Relaxed surfaces of LuO2 (C2/m)

Miller indices refer to the conventional cell with roughly a = 6.8 Å, b = 3.6 Å, c = 6.0 Å, beta = 95.8°. A slab's termination, or an adsorbate's site, needn't be the most stable one. Unless it was free, the lattice is the bulk crystal's, which may come from another functional.

A (11-1) slab (10 Lu and 20 O atoms), relaxed in r2SCAN:
30
Lattice="3.8249 0 0 1.6161 6.6581 0 0 0 28.3089" pbc="T T F"
O 1.225 1.869 7.74
O 4.121 4.798 8.053
Lu 3.139 2.752 8.332
O 1.604 4.625 8.737
Lu 2.868 6.583 8.687
O 3.124 0.744 9.376
O 3.346 3.294 10.455
O 2.611 6.186 10.913
Lu 1.427 4.182 11.118
Lu 3.353 1.288 11.477
O 3.808 5.923 11.721
O 1.424 2.171 12.138
O 1.687 4.673 13.303
O 3.128 0.893 13.763
Lu 3.586 5.536 14.013
Lu 1.68 2.664 14.296
O 0.521 0.649 14.546
O 3.579 3.527 15.006
O 3.842 6.029 16.171
O 1.457 2.277 16.588
Lu 0.297 0.254 16.831
Lu 3.839 4.017 17.191
O 2.655 2.014 17.396
O 1.92 4.906 17.853
O 0.525 0.798 18.933
Lu 2.398 1.617 19.622
O 3.662 3.575 19.572
Lu 2.127 5.448 19.977
O 1.144 3.402 20.256
O 4.04 6.331 20.569

A (201) slab (10 Lu and 20 O atoms), relaxed in r2SCAN:
30
Lattice="3.5768 0 0 -1.7884 7.2078 0 0 0 28.5098" pbc="T T F"
O 1.788 4.745 7.781
O 0 0.124 8.18
Lu 0 5.829 8.415
O 0 1.458 8.841
Lu 1.788 2.974 8.947
O 0 3.986 9.729
O 0 6.666 10.446
O 1.788 2.06 11.042
Lu 0 0.549 11.14
Lu 0 4.809 11.736
O 1.788 3.277 11.868
O 1.788 5.902 12.441
O 0 1.323 13.234
O 0 3.914 13.868
Lu 1.788 2.395 14.013
Lu 1.788 6.684 14.497
O 0 5.165 14.642
O 1.788 0.548 15.275
O 1.788 3.176 16.069
O 1.788 5.802 16.642
Lu 0 4.269 16.774
Lu 1.788 1.322 17.37
O 1.788 7.018 17.468
O 0 2.413 18.064
O 0 5.093 18.78
Lu 1.788 6.104 19.563
O 1.788 0.413 19.669
Lu 0 3.249 20.095
O 1.788 1.747 20.329
O 1.788 4.333 20.729

A (001) slab (6 Lu and 12 O atoms), relaxed in r2SCAN:
18
Lattice="3.5768 0 0 -1.7884 3.3811 0 0 0 31.4924" pbc="T T F"
O 1.788 2.933 7.591
Lu 0 1.739 8.104
O 1.788 0.983 9.46
O 0 3.002 10.022
Lu 1.788 2.304 11.376
O 0 1.069 11.865
O 1.788 2.308 13.624
Lu 0 1.075 14.112
O 1.788 0.373 15.459
O 0 2.401 16.033
Lu 1.788 1.7 17.38
O 0 0.466 17.869
O 1.788 1.705 19.627
Lu 0 0.471 20.117
O 0 3.153 21.47
O 0 1.791 22.032
Lu 1.788 1.035 23.388
O 1.788 3.222 23.902

A (401) slab (14 Lu and 28 O atoms), relaxed in r2SCAN:
42
Lattice="3.5768 0 0 -1.7884 12.8571 0 0 0 26.4978" pbc="T T F"
O 1.788 11.544 7.773
O 0 8.215 8.282
Lu 1.788 9.484 8.524
Lu 0 12.424 8.62
O 0 1.14 8.71
O 1.788 5.731 9.318
O 0 2.273 9.611
O 0 10.482 9.575
Lu 0 6.732 9.991
Lu 1.788 3.778 10.108
O 1.788 8.262 10.415
O 1.788 0.03 10.794
O 0 4.543 11.039
O 1.788 9.247 11.467
Lu 0 0.895 11.721
Lu 0 10.776 11.665
O 1.788 2.388 11.936
O 0 7.027 12.317
O 1.788 11.682 12.591
O 1.788 3.438 12.961
Lu 0 4.985 13.184
Lu 1.788 7.872 13.314
O 0 9.419 13.536
O 0 1.175 13.907
O 1.788 5.83 14.181
O 0 10.469 14.562
Lu 1.788 2.081 14.833
Lu 1.788 11.962 14.776
O 0 3.61 15.03
O 1.788 8.314 15.459
O 0 12.827 15.704
O 0 4.595 16.083
Lu 0 9.079 16.39
Lu 1.788 6.125 16.507
O 1.788 2.376 16.923
O 1.788 10.584 16.886
O 0 7.126 17.179
O 1.788 11.717 17.788
Lu 1.788 0.433 17.878
Lu 0 3.373 17.974
O 1.788 4.642 18.215
O 0 1.313 18.725

A (31-1) slab (12 Lu and 24 O atoms), relaxed in r2SCAN with the first 15 atoms held:
36
Lattice="6.3417 0 0 2.9921 6.1636 0 0 0 26.4308" pbc="T T F"
Lu 6.915 1.538 11.335
O 5.028 2.932 11.38
O 2.744 1.083 11.533
O 3.564 5.512 11.84
O 7.622 3.663 11.993
Lu 5.734 5.056 12.038
Lu 3.889 1.969 13.193
O 2.002 3.363 13.238
O 6.06 1.514 13.391
O 6.879 5.943 13.698
O 4.596 4.094 13.85
Lu 2.708 5.488 13.896
Lu 7.205 2.401 15.05
O 5.317 3.794 15.096
O 3.034 1.945 15.248
O 5.627 2.49 7.396
O 2.615 0.265 7.801
Lu 0.583 1.011 8.059
Lu 5.369 4.335 8.327
O 3.37 4.932 8.261
O 1.6 2.358 9.436
Lu 3.57 1.155 9.496
O 5.679 0.665 9.792
O 6.56 5.08 10.002
O 4.318 3.247 10.13
Lu 2.367 4.573 10.113
O 0.872 0.214 15.519
O 7.909 4.497 15.695
Lu 6.031 5.938 15.752
O 2.47 4.313 16.771
Lu 4.242 2.795 16.894
O 6.319 2.284 17.032
O 4.205 0.643 17.334
Lu 6.273 0.206 17.468
O 4.798 4.988 17.672
O 3.983 4.459 18.663

A (601) slab (20 Lu and 40 O atoms), relaxed in r2SCAN:
60
Lattice="3.5768 0 0 -1.7884 18.7481 0 0 0 26.6619" pbc="T T F"
O 1.788 17.864 7.763
O 0 14.511 8.005
Lu 1.788 15.753 8.351
Lu 0 18.678 8.674
O 1.788 11.967 8.837
O 0 1.49 8.886
O 0 8.633 9.1
Lu 1.788 9.902 9.456
O 0 16.666 9.475
Lu 0 12.892 9.597
O 0 2.552 9.871
O 1.788 6.039 9.875
O 1.788 14.392 10.146
Lu 1.788 4.015 10.483
O 0 10.768 10.532
Lu 0 6.974 10.632
O 1.788 0.22 10.879
O 1.788 8.465 11.214
O 1.788 15.296 11.267
O 0 4.692 11.475
Lu 0 16.802 11.582
Lu 0 1.011 11.875
O 0 13.046 11.968
O 1.788 2.478 12.195
O 1.788 9.392 12.31
O 1.788 17.629 12.584
Lu 0 10.93 12.665
O 0 7.056 12.948
Lu 1.788 13.798 13.014
O 1.788 3.432 13.308
O 0 15.316 13.354
Lu 0 4.95 13.648
O 1.788 11.692 13.714
Lu 1.788 7.818 13.997
O 0 1.119 14.078
O 0 9.356 14.351
O 0 16.27 14.467
O 1.788 5.702 14.694
Lu 1.788 17.738 14.787
Lu 1.788 1.947 15.08
O 1.788 14.056 15.187
O 0 3.453 15.395
O 0 10.283 15.448
O 0 18.529 15.783
Lu 1.788 11.774 16.03
O 1.788 7.98 16.13
Lu 0 14.733 16.179
O 0 4.356 16.516
O 0 12.709 16.787
O 1.788 16.196 16.791
Lu 1.788 5.856 17.065
O 1.788 2.082 17.187
Lu 0 8.846 17.206
O 1.788 10.115 17.562
O 0 6.781 17.825
O 1.788 17.258 17.776
Lu 1.788 0.07 17.988
Lu 0 2.995 18.311
O 1.788 4.237 18.657
O 0 0.884 18.899

A (100) slab (10 Lu and 20 O atoms), relaxed in r2SCAN:
30
Lattice="3.5768 0 0 0 6.0346 0 0 0 30.7708" pbc="T T F"
O 0 3.174 7.703
O 1.788 0.49 8.038
Lu 1.788 4.367 8.264
Lu 0 1.267 8.952
O 0 5.033 9.471
O 1.788 2.655 9.755
O 1.788 3.359 11.011
O 0 0.992 11.303
Lu 0 4.808 11.583
Lu 1.788 1.579 12.468
O 1.788 5.393 12.746
O 0 2.997 13.066
O 0 3.71 14.345
O 1.788 1.324 14.679
Lu 1.788 5.128 14.926
Lu 0 1.927 15.845
O 0 5.731 16.092
O 1.788 3.344 16.426
O 1.788 4.057 17.705
O 0 1.662 18.025
Lu 0 5.476 18.302
Lu 1.788 2.247 19.187
O 1.788 0.028 19.468
O 0 3.696 19.76
O 0 4.4 21.016
O 1.788 2.021 21.3
Lu 1.788 5.788 21.818
Lu 0 2.688 22.507
O 0 0.531 22.733
O 1.788 3.881 23.068
